Relaxed surfaces of Er2RuZn3 (R-3m)

Miller indices refer to the conventional cell with roughly a = 5.3 Å, c = 13.4 Å. A slab's termination, or an adsorbate's site, needn't be the most stable one. Unless it was free, the lattice is the bulk crystal's, which may come from another functional.

A (10-11) slab (8 Er, 4 Ru and 12 Zn atoms), relaxed in RPBE:
24
Lattice="5.4689 0 0 -0.2168 9.3438 0 0 0 24.0603" pbc="T T F"
Zn 0.91 8.331 7.695
Er 3.613 6.569 8.171
Er 1.178 2.055 8.288
Zn 2.621 9.26 9.736
Zn 3.986 2.337 9.754
Zn -0.094 4.591 9.779
Ru 0.086 0.092 9.852
Zn 1.146 6.936 9.867
Ru 2.674 4.655 9.969
Er 3.933 7.019 11.4
Er 1.343 2.299 11.47
Zn 4.082 0.792 11.997
Zn 1.17 5.478 12.063
Er 3.909 3.971 12.591
Er 1.102 8.595 12.66
Ru 2.578 1.615 14.091
Ru 5.166 6.178 14.208
Zn 3.889 8.678 14.193
Zn 5.346 1.678 14.281
Zn 1.266 3.933 14.306
Zn 2.414 6.354 14.324
Er 4.074 4.215 15.773
Er 1.423 9.045 15.889
Zn 4.126 7.283 16.366

A (10-11) slab with H added as an adsorbate (8 Er, 1 H, 4 Ru and 12 Zn atoms), relaxed in RPBE with the first 15 atoms held:
25
Lattice="5.4689 0 0 -0.2168 9.3438 0 0 0 24.0603" pbc="T T F"
Zn 0.91 8.331 6.445
Er 3.613 6.569 6.921
Er 1.178 2.055 7.038
Zn 3.986 2.337 8.504
Zn -0.094 4.591 8.529
Zn 2.621 9.26 8.486
Ru 0.086 0.092 8.602
Zn 1.146 6.936 8.617
Ru 2.674 4.655 8.719
Er 1.343 2.299 10.22
Er 3.933 7.019 10.15
Zn 4.082 0.792 10.747
Zn 1.17 5.478 10.813
Er 3.909 3.971 11.341
Er 1.102 8.595 11.41
Ru 5.139 6.115 12.935
Zn 3.921 8.628 12.945
Zn -0.031 1.608 12.998
Ru 2.726 1.662 13.016
Zn 1.226 3.924 13.028
Zn 2.401 6.319 13.088
Er 3.951 3.981 14.511
Er 1.489 8.997 14.673
H 2.681 1.812 14.751
Zn 4.124 7.15 15.101

A (11-23) slab (16 Er, 8 Ru and 24 Zn atoms), relaxed in RPBE:
48
Lattice="9.2827 0 0 -3.0942 10.4909 0 0 0 24.4945" pbc="T T F"
Zn 6.055 3.221 7.84
Er 1.702 1.838 8.481
Er 0.142 7.085 8.515
Zn -0.853 3.96 8.66
Zn -2.346 9.268 8.678
Zn 2.359 9.29 8.84
Zn 3.82 4.093 8.88
Er 7.721 0.89 8.998
Er 6.053 6.258 8.975
Ru 4.603 1.524 9.177
Ru 3.004 6.803 9.257
Zn 1.513 4.634 9.891
Zn 0.016 9.917 9.913
Er 6.197 3.174 10.847
Ru -0.001 2.649 10.914
Ru -1.55 7.881 10.865
Er 4.619 8.462 10.88
Zn 0.757 0.077 10.97
Zn -0.795 5.299 10.959
Zn 5.446 0.103 11.237
Zn 3.884 5.347 11.252
Er 3.09 2.282 11.385
Er 1.539 7.511 11.413
Zn 6.187 6.058 12.235
Zn 7.737 0.786 12.26
Er 1.551 4.562 13.109
Er 0.008 9.825 13.082
Zn 0.758 1.498 13.242
Zn -0.804 6.742 13.258
Zn 5.436 1.546 13.536
Zn 3.885 6.767 13.524
Er 7.727 3.67 13.647
Ru 4.642 4.196 13.58
Er 6.21 8.874 13.615
Ru 3.097 9.455 13.629
Zn 3.129 2.211 14.604
Zn 1.531 7.419 14.581
Ru 1.638 0.042 15.237
Ru 0.038 5.321 15.318
Er 7.871 0.587 15.52
Er 6.203 5.954 15.496
Zn 0.822 2.752 15.614
Zn -0.812 8.045 15.654
Zn 5.494 2.885 15.835
Zn 3.893 8.068 15.817
Er 2.939 5.006 16.014
Er 1.406 10.25 15.979
Zn 7.869 3.624 16.655

A (11-23) slab with H added as an adsorbate (16 Er, 1 H, 8 Ru and 24 Zn atoms), relaxed in RPBE with the first 33 atoms held:
49
Lattice="9.2827 0 0 -3.0942 10.4909 0 0 0 24.4945" pbc="T T F"
Zn 6.055 3.221 6.59
Er 1.702 1.838 7.231
Er 0.142 7.085 7.265
Zn -0.853 3.96 7.41
Zn -2.346 9.268 7.428
Zn 3.82 4.093 7.63
Zn 2.359 9.29 7.59
Er 7.721 0.89 7.748
Er 6.053 6.258 7.725
Ru 4.603 1.524 7.927
Ru 3.004 6.803 8.007
Zn 1.513 4.634 8.641
Zn 0.016 9.917 8.663
Er 6.197 3.174 9.597
Ru -1.55 7.881 9.615
Er 4.619 8.462 9.63
Zn 0.757 0.077 9.72
Ru -0.001 2.649 9.664
Zn -0.795 5.299 9.709
Zn 5.446 0.103 9.987
Zn 3.884 5.347 10.002
Er 3.09 2.282 10.135
Er 1.539 7.511 10.163
Zn 7.737 0.786 11.01
Zn 6.187 6.058 10.985
Er 0.008 9.825 11.832
Er 1.551 4.562 11.859
Zn 0.758 1.498 11.992
Zn -0.804 6.742 12.008
Zn 5.436 1.546 12.286
Ru 4.642 4.196 12.33
Zn 3.885 6.767 12.274
Ru 3.097 9.455 12.379
Er 7.728 3.673 12.395
Er 6.194 8.896 12.426
Zn 1.541 7.417 13.311
Zn 3.127 2.196 13.355
Ru 1.617 0.073 14.019
Ru 0.033 5.328 14.081
Er 6.169 5.924 14.231
Er 7.755 0.63 14.268
Zn 0.807 2.756 14.365
Zn -0.748 8.021 14.379
Zn 5.469 2.898 14.595
Zn 3.828 8.069 14.574
H 6.41 9.691 14.609
Er 2.898 5.009 14.778
Er 1.347 10.27 14.773
Zn 7.859 3.638 15.411

A (11-23) slab with H added as an adsorbate (16 Er, 1 H, 8 Ru and 24 Zn atoms), relaxed in RPBE with the first 33 atoms held:
49
Lattice="9.2827 0 0 -3.0942 10.4909 0 0 0 24.4945" pbc="T T F"
Zn 6.055 3.221 6.59
Er 1.702 1.838 7.231
Er 0.142 7.085 7.265
Zn -0.853 3.96 7.41
Zn -2.346 9.268 7.428
Zn 3.82 4.093 7.63
Zn 2.359 9.29 7.59
Er 7.721 0.89 7.748
Er 6.053 6.258 7.725
Ru 4.603 1.524 7.927
Ru 3.004 6.803 8.007
Zn 1.513 4.634 8.641
Zn 0.016 9.917 8.663
Er 6.197 3.174 9.597
Ru -1.55 7.881 9.615
Er 4.619 8.462 9.63
Zn 0.757 0.077 9.72
Ru -0.001 2.649 9.664
Zn -0.795 5.299 9.709
Zn 5.446 0.103 9.987
Zn 3.884 5.347 10.002
Er 3.09 2.282 10.135
Er 1.539 7.511 10.163
Zn 7.737 0.786 11.01
Zn 6.187 6.058 10.985
Er 0.008 9.825 11.832
Er 1.551 4.562 11.859
Zn 0.758 1.498 11.992
Zn -0.804 6.742 12.008
Zn 5.436 1.546 12.286
Ru 4.642 4.196 12.33
Zn 3.885 6.767 12.274
Ru 3.097 9.455 12.379
Er 7.728 3.663 12.413
Er 6.181 8.908 12.392
Zn 1.542 7.429 13.342
Zn 3.132 2.188 13.363
Ru 1.593 0.05 13.992
Ru 0.033 5.337 14.062
Er 6.266 5.983 14.266
Er 7.822 0.57 14.449
Zn 0.81 2.748 14.36
Zn -0.785 8.085 14.409
Zn 3.922 8.038 14.525
Zn 5.502 2.949 14.551
Er 2.968 4.985 14.747
Er 1.523 10.239 14.746
Zn 7.88 3.647 15.41
H 3.302 10.394 15.932

A (02-21) slab (16 Er, 8 Ru and 24 Zn atoms), relaxed in RPBE:
48
Lattice="9.5347 0 0 3.0124 10.2867 0 0 0 24.429" pbc="T T F"
Ru 9.481 0.035 8.251
Er 6.335 4.115 8.484
Er 7.738 8.9 8.52
Zn 7.063 0.774 8.67
Zn 8.74 5.925 8.738
Zn 2.459 0.683 8.78
Er 11.173 8.014 8.822
Zn 4.711 8.383 8.783
Er 9.603 2.697 8.927
Zn 3.345 3.216 8.877
Zn 3.915 5.827 8.888
Ru 4.771 1.267 10.019
Ru 6.295 6.553 9.985
Er 11.023 5.185 10.778
Er 9.498 0.001 10.863
Zn 7.139 2.152 10.994
Zn 7.926 4.672 11.024
Zn 8.696 7.261 11.038
Zn 9.423 9.748 11.036
Zn 2.366 2.123 11.07
Zn 3.851 7.241 11.105
Er 4.799 4.178 11.355
Er 6.299 9.312 11.385
Ru 9.554 2.85 12.146
Ru 11.022 7.877 12.283
Er 4.742 1.416 13.044
Er 6.242 6.55 13.074
Zn 7.19 3.487 13.324
Zn 1.618 0.98 13.393
Zn 2.345 3.466 13.391
Zn 3.115 6.056 13.405
Zn 3.902 8.576 13.435
Zn 8.675 8.605 13.359
Er 8.065 0.44 13.566
Er 9.552 5.543 13.651
Ru 4.746 4.175 14.444
Ru 6.27 9.461 14.411
Zn 7.126 4.9 15.541
Er 10.973 8.031 15.502
Zn 6.33 2.345 15.646
Er 9.403 2.713 15.607
Zn 7.696 7.512 15.552
Zn 8.582 10.045 15.649
Zn 2.301 4.803 15.691
Zn 3.977 9.953 15.76
Er 3.303 1.828 15.909
Er 4.706 6.613 15.945
Ru 8.082 0.406 16.178

A (02-21) slab with H added as an adsorbate (16 Er, 1 H, 8 Ru and 24 Zn atoms), relaxed in RPBE with the first 33 atoms held:
49
Lattice="9.5347 0 0 3.0124 10.2867 0 0 0 24.429" pbc="T T F"
Ru 9.481 0.035 7.001
Er 6.335 4.115 7.234
Er 7.738 8.9 7.27
Zn 7.063 0.774 7.42
Zn 2.459 0.683 7.53
Zn 8.74 5.925 7.488
Zn 4.711 8.383 7.533
Zn 3.345 3.216 7.627
Zn 3.915 5.827 7.638
Er 11.173 8.014 7.572
Er 9.603 2.697 7.677
Ru 6.295 6.553 8.735
Ru 4.771 1.267 8.769
Er 11.023 5.185 9.528
Er 9.498 0.001 9.613
Zn 7.139 2.152 9.744
Zn 2.366 2.123 9.82
Zn 7.926 4.672 9.774
Zn 8.696 7.261 9.788
Zn 9.423 9.748 9.786
Zn 3.851 7.241 9.855
Er 4.799 4.178 10.105
Er 6.299 9.312 10.135
Ru 9.554 2.85 10.896
Ru 11.022 7.877 11.033
Er 4.742 1.416 11.794
Er 6.242 6.55 11.824
Zn 1.618 0.98 12.143
Zn 2.345 3.466 12.141
Zn 7.19 3.487 12.074
Zn 8.675 8.605 12.109
Zn 3.115 6.056 12.155
Zn 3.902 8.576 12.185
Er 8.066 0.452 12.316
Er 9.541 5.524 12.389
Ru 4.739 4.182 13.2
Ru 6.262 9.435 13.158
Er 10.974 8.031 14.239
Zn 7.145 4.884 14.298
Zn 7.705 7.502 14.294
Zn 6.33 2.351 14.403
Er 9.472 2.709 14.376
Zn 8.567 10.044 14.395
Zn 2.302 4.828 14.469
Zn 3.972 9.948 14.509
Er 3.29 1.858 14.699
Er 4.732 6.633 14.699
Ru 8.068 0.393 14.917
H 1.768 3.193 15.531

A (02-21) slab with H added as an adsorbate (16 Er, 1 H, 8 Ru and 24 Zn atoms), relaxed in RPBE with the first 33 atoms held:
49
Lattice="9.5347 0 0 3.0124 10.2867 0 0 0 24.429" pbc="T T F"
Ru 9.481 0.035 7.001
Er 6.335 4.115 7.234
Er 7.738 8.9 7.27
Zn 7.063 0.774 7.42
Zn 2.459 0.683 7.53
Zn 8.74 5.925 7.488
Zn 4.711 8.383 7.533
Zn 3.345 3.216 7.627
Zn 3.915 5.827 7.638
Er 11.173 8.014 7.572
Er 9.603 2.697 7.677
Ru 6.295 6.553 8.735
Ru 4.771 1.267 8.769
Er 11.023 5.185 9.528
Er 9.498 0.001 9.613
Zn 7.139 2.152 9.744
Zn 2.366 2.123 9.82
Zn 7.926 4.672 9.774
Zn 8.696 7.261 9.788
Zn 9.423 9.748 9.786
Zn 3.851 7.241 9.855
Er 4.799 4.178 10.105
Er 6.299 9.312 10.135
Ru 9.554 2.85 10.896
Ru 11.022 7.877 11.033
Er 4.742 1.416 11.794
Er 6.242 6.55 11.824
Zn 1.618 0.98 12.143
Zn 2.345 3.466 12.141
Zn 7.19 3.487 12.074
Zn 8.675 8.605 12.109
Zn 3.115 6.056 12.155
Zn 3.902 8.576 12.185
Er 8.063 0.439 12.329
Er 9.542 5.515 12.392
Ru 4.736 4.165 13.198
Ru 6.252 9.438 13.192
Er 10.968 8.008 14.229
Zn 7.125 4.889 14.291
Zn 7.713 7.509 14.308
Zn 6.345 2.352 14.374
Er 9.398 2.722 14.397
Zn 2.278 4.834 14.44
Zn 8.561 10.049 14.397
Zn 4.014 10.034 14.471
Er 3.336 1.92 14.667
Er 4.72 6.572 14.704
Ru 8.071 0.384 14.977
H 12.061 9.473 15.758

A (02-21) slab with H added as an adsorbate (16 Er, 1 H, 8 Ru and 24 Zn atoms), relaxed in RPBE with the first 33 atoms held:
49
Lattice="9.5347 0 0 3.0124 10.2867 0 0 0 24.429" pbc="T T F"
Ru 9.481 0.035 7.001
Er 6.335 4.115 7.234
Er 7.738 8.9 7.27
Zn 7.063 0.774 7.42
Zn 2.459 0.683 7.53
Zn 8.74 5.925 7.488
Zn 4.711 8.383 7.533
Zn 3.345 3.216 7.627
Zn 3.915 5.827 7.638
Er 11.173 8.014 7.572
Er 9.603 2.697 7.677
Ru 6.295 6.553 8.735
Ru 4.771 1.267 8.769
Er 11.023 5.185 9.528
Er 9.498 0.001 9.613
Zn 7.139 2.152 9.744
Zn 2.366 2.123 9.82
Zn 7.926 4.672 9.774
Zn 8.696 7.261 9.788
Zn 9.423 9.748 9.786
Zn 3.851 7.241 9.855
Er 4.799 4.178 10.105
Er 6.299 9.312 10.135
Ru 9.554 2.85 10.896
Ru 11.022 7.877 11.033
Er 4.742 1.416 11.794
Er 6.242 6.55 11.824
Zn 1.618 0.98 12.143
Zn 2.345 3.466 12.141
Zn 7.19 3.487 12.074
Zn 8.675 8.605 12.109
Zn 3.115 6.056 12.155
Zn 3.902 8.576 12.185
Er 8.062 0.435 12.315
Er 9.558 5.543 12.417
Ru 6.25 9.441 13.173
Ru 4.77 4.159 13.265
Zn 7.135 4.915 14.301
Zn 7.698 7.52 14.312
Er 10.956 8.046 14.253
Zn 6.351 2.326 14.389
Er 9.398 2.708 14.361
Zn 2.218 4.885 14.434
Zn 8.561 10.051 14.402
Zn 3.969 9.974 14.52
Er 3.302 1.864 14.651
Er 4.715 6.729 14.677
Ru 8.076 0.41 14.937
H 4.057 4.329 14.87

A (02-21) slab with H added as an adsorbate (16 Er, 1 H, 8 Ru and 24 Zn atoms), relaxed in RPBE with the first 33 atoms held:
49
Lattice="9.5347 0 0 3.0124 10.2867 0 0 0 24.429" pbc="T T F"
Ru 9.481 0.035 7.001
Er 6.335 4.115 7.234
Er 7.738 8.9 7.27
Zn 7.063 0.774 7.42
Zn 2.459 0.683 7.53
Zn 8.74 5.925 7.488
Zn 4.711 8.383 7.533
Zn 3.345 3.216 7.627
Zn 3.915 5.827 7.638
Er 11.173 8.014 7.572
Er 9.603 2.697 7.677
Ru 6.295 6.553 8.735
Ru 4.771 1.267 8.769
Er 11.023 5.185 9.528
Er 9.498 0.001 9.613
Zn 7.139 2.152 9.744
Zn 2.366 2.123 9.82
Zn 7.926 4.672 9.774
Zn 8.696 7.261 9.788
Zn 9.423 9.748 9.786
Zn 3.851 7.241 9.855
Er 4.799 4.178 10.105
Er 6.299 9.312 10.135
Ru 9.554 2.85 10.896
Ru 11.022 7.877 11.033
Er 4.742 1.416 11.794
Er 6.242 6.55 11.824
Zn 1.618 0.98 12.143
Zn 2.345 3.466 12.141
Zn 7.19 3.487 12.074
Zn 8.675 8.605 12.109
Zn 3.115 6.056 12.155
Zn 3.902 8.576 12.185
Er 8.043 0.453 12.335
Er 9.547 5.543 12.398
Ru 4.739 4.167 13.213
Ru 6.272 9.454 13.2
Er 10.981 8.019 14.231
Zn 7.128 4.914 14.289
Zn 7.695 7.499 14.315
Zn 6.326 2.387 14.378
Er 9.401 2.742 14.358
Zn 2.29 4.82 14.441
Zn 8.559 10 14.397
Zn 3.96 9.97 14.471
Er 3.265 1.83 14.651
Er 4.709 6.613 14.7
Ru 8.035 0.433 14.98
H 6.588 0.879 15.779

A (10-11) slab with C added as an adsorbate (1 C, 8 Er, 4 Ru and 12 Zn atoms), relaxed in RPBE with the first 15 atoms held:
25
Lattice="5.4689 0 0 -0.2168 9.3438 0 0 0 24.0603" pbc="T T F"
Zn 0.91 8.331 6.445
Er 3.613 6.569 6.921
Er 1.178 2.055 7.038
Zn 3.986 2.337 8.504
Zn -0.094 4.591 8.529
Zn 2.621 9.26 8.486
Ru 0.086 0.092 8.602
Zn 1.146 6.936 8.617
Ru 2.674 4.655 8.719
Er 1.343 2.299 10.22
Er 3.933 7.019 10.15
Zn 4.082 0.792 10.747
Zn 1.17 5.478 10.813
Er 3.909 3.971 11.341
Er 1.102 8.595 11.41
Ru 2.589 1.648 12.718
Zn 2.672 6.363 12.735
Zn 1.09 3.778 12.986
Zn 5.364 1.516 13.098
Zn 3.768 8.66 13.113
Ru 5.313 6.103 13.194
C 1.451 5.468 14.228
Er 3.415 4.254 14.656
Er 1.138 7.93 14.793
Zn 3.847 7.073 15.293

A (11-23) slab with C added as an adsorbate (1 C, 16 Er, 8 Ru and 24 Zn atoms), relaxed in RPBE with the first 33 atoms held:
49
Lattice="9.2827 0 0 -3.0942 10.4909 0 0 0 24.4945" pbc="T T F"
Zn 6.055 3.221 6.59
Er 1.702 1.838 7.231
Er 0.142 7.085 7.265
Zn -0.853 3.96 7.41
Zn -2.346 9.268 7.428
Zn 3.82 4.093 7.63
Zn 2.359 9.29 7.59
Er 7.721 0.89 7.748
Er 6.053 6.258 7.725
Ru 4.603 1.524 7.927
Ru 3.004 6.803 8.007
Zn 1.513 4.634 8.641
Zn 0.016 9.917 8.663
Er 6.197 3.174 9.597
Ru -1.55 7.881 9.615
Er 4.619 8.462 9.63
Zn 0.757 0.077 9.72
Ru -0.001 2.649 9.664
Zn -0.795 5.299 9.709
Zn 5.446 0.103 9.987
Zn 3.884 5.347 10.002
Er 3.09 2.282 10.135
Er 1.539 7.511 10.163
Zn 7.737 0.786 11.01
Zn 6.187 6.058 10.985
Er 0.008 9.825 11.832
Er 1.551 4.562 11.859
Zn 0.758 1.498 11.992
Zn -0.804 6.742 12.008
Zn 5.436 1.546 12.286
Ru 4.642 4.196 12.33
Zn 3.885 6.767 12.274
Ru 3.097 9.455 12.379
Er 6.169 8.858 12.253
Er 7.671 3.755 12.5
Zn 1.534 7.432 13.318
Zn 3.135 2.193 13.372
Ru 1.538 0.023 14.071
Ru 0.048 5.369 14.109
Er 7.967 0.442 14.383
Zn 0.842 2.775 14.389
Er 6.36 6.382 14.494
C -2.479 8.855 14.529
Zn 5.548 2.945 14.572
Zn -0.557 8.037 14.581
Zn 3.845 8.084 14.594
Er 3.06 5.004 14.702
Er 1.507 10.276 14.693
Zn 7.879 3.72 15.462

A (11-23) slab with C added as an adsorbate (1 C, 16 Er, 8 Ru and 24 Zn atoms), relaxed in RPBE with the first 33 atoms held:
49
Lattice="9.2827 0 0 -3.0942 10.4909 0 0 0 24.4945" pbc="T T F"
Zn 6.055 3.221 6.59
Er 1.702 1.838 7.231
Er 0.142 7.085 7.265
Zn -0.853 3.96 7.41
Zn -2.346 9.268 7.428
Zn 3.82 4.093 7.63
Zn 2.359 9.29 7.59
Er 7.721 0.89 7.748
Er 6.053 6.258 7.725
Ru 4.603 1.524 7.927
Ru 3.004 6.803 8.007
Zn 1.513 4.634 8.641
Zn 0.016 9.917 8.663
Er 6.197 3.174 9.597
Ru -1.55 7.881 9.615
Er 4.619 8.462 9.63
Zn 0.757 0.077 9.72
Ru -0.001 2.649 9.664
Zn -0.795 5.299 9.709
Zn 5.446 0.103 9.987
Zn 3.884 5.347 10.002
Er 3.09 2.282 10.135
Er 1.539 7.511 10.163
Zn 7.737 0.786 11.01
Zn 6.187 6.058 10.985
Er 0.008 9.825 11.832
Er 1.551 4.562 11.859
Zn 0.758 1.498 11.992
Zn -0.804 6.742 12.008
Zn 5.436 1.546 12.286
Ru 4.642 4.196 12.33
Zn 3.885 6.767 12.274
Ru 3.097 9.455 12.379
Er 7.742 3.63 12.424
Er 6.155 8.929 12.398
Zn 3.114 2.213 13.307
Zn 1.558 7.423 13.384
Ru 1.566 0.051 13.995
Ru 0.048 5.349 14.069
Er 6.273 5.948 14.224
C 3.067 9.64 14.308
Zn 0.834 2.77 14.394
Zn -0.812 8.09 14.412
Er 7.873 0.647 14.598
Zn 5.498 2.946 14.605
Er 3.007 4.941 14.747
Zn 4.027 7.892 14.743
Er 4.2 0.048 15.052
Zn 7.897 3.672 15.446

A (11-23) slab (16 Er, 8 Ru and 24 Zn atoms), relaxed in RPBE with the first 33 atoms held:
48
Lattice="9.2827 0 0 -3.0942 10.4909 0 0 0 24.4945" pbc="T T F"
Zn 6.055 3.221 6.59
Er 1.702 1.838 7.231
Er 0.142 7.085 7.265
Zn -0.853 3.96 7.41
Zn -2.346 9.268 7.428
Zn 3.82 4.093 7.63
Zn 2.359 9.29 7.59
Er 7.721 0.89 7.748
Er 6.053 6.258 7.725
Ru 4.603 1.524 7.927
Ru 3.004 6.803 8.007
Zn 1.513 4.634 8.641
Zn 0.016 9.917 8.663
Er 6.197 3.174 9.597
Ru -1.55 7.881 9.615
Er 4.619 8.462 9.63
Zn 0.757 0.077 9.72
Ru -0.001 2.649 9.664
Zn -0.795 5.299 9.709
Zn 5.446 0.103 9.987
Zn 3.884 5.347 10.002
Er 3.09 2.282 10.135
Er 1.539 7.511 10.163
Zn 7.737 0.786 11.01
Zn 6.187 6.058 10.985
Er 0.008 9.825 11.832
Er 1.551 4.562 11.859
Zn 0.758 1.498 11.992
Zn -0.804 6.742 12.008
Zn 5.436 1.546 12.286
Ru 4.642 4.196 12.33
Zn 3.885 6.767 12.274
Ru 3.097 9.455 12.379
Er 7.725 3.676 12.396
Er 6.205 8.877 12.368
Zn 1.529 7.42 13.327
Zn 3.129 2.213 13.357
Ru 1.645 0.039 13.988
Ru 0.04 5.322 14.07
Er 6.193 5.955 14.246
Er 7.84 0.592 14.254
Zn 0.816 2.749 14.364
Zn -0.814 8.042 14.407
Zn 5.489 2.89 14.589
Zn 3.878 8.073 14.57
Er 1.389 10.246 14.735
Er 2.923 5.008 14.772
Zn 7.866 3.632 15.408

A (02-21) slab with C added as an adsorbate (1 C, 16 Er, 8 Ru and 24 Zn atoms), relaxed in RPBE with the first 33 atoms held:
49
Lattice="9.5347 0 0 3.0124 10.2867 0 0 0 24.429" pbc="T T F"
Ru 9.481 0.035 7.001
Er 6.335 4.115 7.234
Er 7.738 8.9 7.27
Zn 7.063 0.774 7.42
Zn 2.459 0.683 7.53
Zn 8.74 5.925 7.488
Zn 4.711 8.383 7.533
Zn 3.345 3.216 7.627
Zn 3.915 5.827 7.638
Er 11.173 8.014 7.572
Er 9.603 2.697 7.677
Ru 6.295 6.553 8.735
Ru 4.771 1.267 8.769
Er 11.023 5.185 9.528
Er 9.498 0.001 9.613
Zn 7.139 2.152 9.744
Zn 2.366 2.123 9.82
Zn 7.926 4.672 9.774
Zn 8.696 7.261 9.788
Zn 9.423 9.748 9.786
Zn 3.851 7.241 9.855
Er 4.799 4.178 10.105
Er 6.299 9.312 10.135
Ru 9.554 2.85 10.896
Ru 11.022 7.877 11.033
Er 4.742 1.416 11.794
Er 6.242 6.55 11.824
Zn 1.618 0.98 12.143
Zn 2.345 3.466 12.141
Zn 7.19 3.487 12.074
Zn 8.675 8.605 12.109
Zn 3.115 6.056 12.155
Zn 3.902 8.576 12.185
Er 9.512 5.481 12.336
Er 8.057 0.384 12.361
Ru 4.747 4.089 13.147
Ru 6.318 9.418 13.148
Er 10.816 7.794 14.221
Er 9.497 2.758 14.323
Zn 6.966 4.943 14.332
Zn 7.694 7.497 14.321
Zn 6.504 2.317 14.421
Zn 2.428 4.89 14.391
Zn 8.637 10.086 14.423
Zn 1.31 0.08 14.592
Er 3.535 2.106 14.724
Er 4.619 7.39 14.825
Ru 8.234 0.245 15.004
C 2.961 9.016 15.188

A (02-21) slab with C added as an adsorbate (1 C, 16 Er, 8 Ru and 24 Zn atoms), relaxed in RPBE with the first 33 atoms held:
49
Lattice="9.5347 0 0 3.0124 10.2867 0 0 0 24.429" pbc="T T F"
Ru 9.481 0.035 7.001
Er 6.335 4.115 7.234
Er 7.738 8.9 7.27
Zn 7.063 0.774 7.42
Zn 2.459 0.683 7.53
Zn 8.74 5.925 7.488
Zn 4.711 8.383 7.533
Zn 3.345 3.216 7.627
Zn 3.915 5.827 7.638
Er 11.173 8.014 7.572
Er 9.603 2.697 7.677
Ru 6.295 6.553 8.735
Ru 4.771 1.267 8.769
Er 11.023 5.185 9.528
Er 9.498 0.001 9.613
Zn 7.139 2.152 9.744
Zn 2.366 2.123 9.82
Zn 7.926 4.672 9.774
Zn 8.696 7.261 9.788
Zn 9.423 9.748 9.786
Zn 3.851 7.241 9.855
Er 4.799 4.178 10.105
Er 6.299 9.312 10.135
Ru 9.554 2.85 10.896
Ru 11.022 7.877 11.033
Er 4.742 1.416 11.794
Er 6.242 6.55 11.824
Zn 1.618 0.98 12.143
Zn 2.345 3.466 12.141
Zn 7.19 3.487 12.074
Zn 8.675 8.605 12.109
Zn 3.115 6.056 12.155
Zn 3.902 8.576 12.185
Er 8.047 0.417 12.351
Er 9.544 5.448 12.419
Ru 4.817 4.198 13.144
Ru 6.273 9.606 13.358
C 2.204 0.881 14.116
Er 10.937 7.966 14.249
Zn 6.616 2.369 14.338
Zn 7.195 4.933 14.317
Zn 7.644 7.544 14.302
Er 9.828 2.401 14.417
Zn 2.278 4.898 14.437
Zn 8.57 10.088 14.438
Er 4.695 6.632 14.715
Zn 3.872 9.678 14.684
Ru 8.026 0.305 14.972
Er 3.768 2.349 14.978

A (02-21) slab (16 Er, 8 Ru and 24 Zn atoms), relaxed in RPBE with the first 33 atoms held:
48
Lattice="9.5347 0 0 3.0124 10.2867 0 0 0 24.429" pbc="T T F"
Ru 9.481 0.035 7.001
Er 6.335 4.115 7.234
Er 7.738 8.9 7.27
Zn 7.063 0.774 7.42
Zn 2.459 0.683 7.53
Zn 8.74 5.925 7.488
Zn 4.711 8.383 7.533
Zn 3.345 3.216 7.627
Zn 3.915 5.827 7.638
Er 11.173 8.014 7.572
Er 9.603 2.697 7.677
Ru 6.295 6.553 8.735
Ru 4.771 1.267 8.769
Er 11.023 5.185 9.528
Er 9.498 0.001 9.613
Zn 7.139 2.152 9.744
Zn 2.366 2.123 9.82
Zn 7.926 4.672 9.774
Zn 8.696 7.261 9.788
Zn 9.423 9.748 9.786
Zn 3.851 7.241 9.855
Er 4.799 4.178 10.105
Er 6.299 9.312 10.135
Ru 9.554 2.85 10.896
Ru 11.022 7.877 11.033
Er 4.742 1.416 11.794
Er 6.242 6.55 11.824
Zn 1.618 0.98 12.143
Zn 2.345 3.466 12.141
Zn 7.19 3.487 12.074
Zn 8.675 8.605 12.109
Zn 3.115 6.056 12.155
Zn 3.902 8.576 12.185
Er 8.067 0.442 12.315
Er 9.553 5.542 12.404
Ru 4.744 4.175 13.187
Ru 6.262 9.455 13.167
Zn 7.119 4.901 14.292
Zn 7.701 7.514 14.307
Er 10.971 8.034 14.253
Zn 6.325 2.348 14.397
Er 9.398 2.716 14.37
Zn 2.308 4.809 14.441
Zn 8.576 10.043 14.403
Zn 3.972 9.957 14.518
Er 3.302 1.823 14.658
Er 4.713 6.637 14.691
Ru 8.076 0.413 14.927
